Relaxed structures: I4/mmm Ba2ZrS4(001) on I4/mcm Ba3SiO5(001)

2 cells of Ba2ZrS4(001) on 1 of Ba3SiO5(001), with [110] along [100]; the film is strained by +3.4% and +3.4% in the plane and −1.6% along its normal. The learned potential PET-MAD placed the film on the substrate, for up to three pairs of terminations. DFT then relaxed up to 6 Å on each side of the interface, with the rest of the substrate held and the rest of the film rigid, and the same atoms of each slab alone.

The interface (36 Ba, 40 O, 24 S, 8 Si and 6 Zr atoms), relaxed in r2SCAN+rVV10:
114
Lattice="7.2517 0 0 0 7.2517 0 0 0 60.48" pbc="T T F"
Ba 1.157 5.317 7.548
O 7.238 7.24 7.489
Ba 6.087 1.927 7.552
O 6.267 4.454 9.148
O 0.989 2.771 9.165
O 2.743 6.19 9.243
O 4.512 1.065 9.256
Si 0.001 3.621 10.15
Si 3.626 7.249 10.127
Ba 3.626 3.628 10.222
Ba 0.002 0.002 10.273
O 0.876 4.599 11.148
O 2.65 0.859 11.16
O 6.375 2.658 11.16
O 4.601 6.378 11.154
O 0 0 12.962
Ba 4.944 1.318 12.962
Ba 1.318 2.308 12.962
O 3.626 3.626 12.962
Ba 5.934 4.944 12.962
Ba 2.308 5.934 12.962
O 2.697 0.929 14.789
O 6.323 2.697 14.789
O 0.929 4.555 14.789
O 4.555 6.323 14.789
Ba 0 0 15.772
Si 3.626 0 15.772
Si 0 3.626 15.772
Ba 3.626 3.626 15.772
O 4.555 0.929 16.756
O 0.929 2.697 16.756
O 6.323 4.555 16.756
O 2.697 6.323 16.756
O 0 0 18.583
Ba 2.308 1.318 18.583
Ba 5.934 2.308 18.583
O 3.626 3.626 18.583
Ba 1.318 4.944 18.583
Ba 4.944 5.934 18.583
O 4.555 0.929 20.409
O 0.929 2.697 20.409
O 6.323 4.555 20.409
O 2.697 6.323 20.409
Ba 0 0 21.393
Si 3.626 0 21.393
Si 0 3.626 21.393
Ba 3.626 3.626 21.393
O 2.697 0.929 22.377
O 6.323 2.697 22.377
O 0.929 4.555 22.377
O 4.555 6.323 22.377
Ba 4.94 1.304 24.215
Ba 1.292 2.329 24.211
O 3.644 3.613 24.241
Ba 5.956 4.941 24.236
Ba 2.317 5.945 24.203
O 7.233 0.006 24.275
O 2.654 0.893 25.953
O 6.34 2.762 26.009
O 0.983 4.546 25.981
O 4.487 6.303 26.066
Ba 3.662 3.583 26.847
Ba 0.014 0.03 26.94
Si 3.569 0.034 27.022
Si 0.045 3.665 27.033
O 4.487 1.033 27.926
O 1.012 2.656 27.881
O 6.366 4.695 27.891
O 2.644 6.426 28.07
Ba 4.721 5.606 29.586
Ba 2.444 1.736 29.708
O 3.883 3.519 30.434
S 0.706 2.753 32.434
S 4.076 6.997 32.392
Ba 4.33 3.08 32.737
Ba 0.818 6.84 33.02
S 6.151 4.946 34.828
Zr 0.701 3.092 34.924
S 2.505 4.906 34.922
S 6.134 1.256 35.033
Zr 4.326 6.755 34.964
S 2.493 1.277 35.115
Ba 4.294 3.083 37.122
Ba 0.668 6.709 37.122
S 0.664 3.085 37.504
S 4.29 6.71 37.504
S 4.292 3.082 40.172
S 0.666 6.708 40.172
Ba 0.666 3.083 40.555
Ba 4.292 6.709 40.555
S 2.48 1.27 42.716
S 6.102 1.269 42.719
Zr 4.292 3.085 42.717
S 2.476 4.895 42.719
S 6.106 4.896 42.716
Zr 0.666 6.711 42.717
Ba 0.668 3.083 44.88
Ba 4.294 6.709 44.88
S 4.29 3.085 45.262
S 0.664 6.71 45.262
S 0.666 3.082 47.93
S 4.292 6.708 47.93
Ba 4.292 3.083 48.313
Ba 0.666 6.709 48.313
S 2.483 1.269 50.482
S 6.109 1.268 50.481
Zr 0.679 3.086 50.515
S 2.483 4.894 50.481
S 6.109 4.895 50.482
Zr 4.305 6.712 50.515
Ba 4.313 3.082 52.537
Ba 0.687 6.708 52.537
S 0.648 3.076 53.014
S 4.274 6.702 53.014

The strained slab of I4/mmm Ba2ZrS4(001) alone (12 Ba, 24 S and 6 Zr atoms), relaxed in r2SCAN+rVV10:
42
Lattice="7.2517 0 0 0 7.2517 0 0 0 33.6" pbc="T T F"
S 0.888 3.331 6.504
S 4.07 6.502 6.504
Ba 4.116 3.283 6.956
Ba 0.846 6.544 6.955
S 6.106 1.29 8.864
S 2.479 1.29 9.02
Zr 0.66 3.096 8.999
S 6.105 4.916 9.024
Zr 4.298 6.736 8.999
S 2.48 4.915 9.206
Ba 4.295 3.103 11.196
Ba 0.67 6.729 11.196
S 0.665 3.104 11.578
S 4.291 6.73 11.578
S 4.293 3.102 14.246
S 0.667 6.727 14.246
Ba 0.667 3.103 14.629
Ba 4.293 6.729 14.629
S 2.481 1.29 16.791
S 6.103 1.289 16.793
Zr 4.293 3.105 16.791
S 2.477 4.915 16.793
S 6.107 4.916 16.791
Zr 0.667 6.731 16.791
Ba 0.67 3.103 18.954
Ba 4.295 6.729 18.954
S 4.291 3.104 19.336
S 0.665 6.73 19.336
S 0.667 3.102 22.004
S 4.293 6.727 22.004
Ba 4.293 3.103 22.387
Ba 0.667 6.729 22.387
S 2.484 1.289 24.556
S 6.11 1.288 24.555
Zr 0.681 3.106 24.589
S 2.485 4.914 24.555
S 6.11 4.915 24.556
Zr 4.306 6.732 24.589
Ba 4.314 3.102 26.611
Ba 0.688 6.728 26.611
S 0.649 3.096 27.088
S 4.275 6.722 27.088
